Relaxed crystal structures

Hf2ZrC3 (P-3m1), relaxed in r2SCAN:
{"group": "P-3m1", "cell": {"a": 3.298, "c": 8.08}, "sites": [["Hf", "2d", "1/3", "2/3", 0.3346], ["Zr", "1a", 0, 0, 0], ["C", "1b", 0, 0, 0.5], ["C", "2d", "1/3", "2/3", 0.8301]]}

Hf2TaInC2 (P63/mmc), relaxed in r2SCAN:
{"group": "P6_3/mmc", "cell": {"a": 3.277, "c": 19.679}, "sites": [["Hf", "4f", "1/3", "2/3", 0.1239], ["Ta", "2a", 0, 0, 0], ["In", "2b", 0, 0, 0.25], ["C", "4f", "1/3", "2/3", 0.5652]]}

Hf3InC2 (P63/mmc), relaxed in r2SCAN:
{"group": "P6_3/mmc", "cell": {"a": 3.313, "c": 20.076}, "sites": [["Hf", "2a", 0, 0, 0], ["Hf", "4f", "1/3", "2/3", 0.1261], ["In", "2b", 0, 0, 0.25], ["C", "4f", "1/3", "2/3", 0.5691]]}
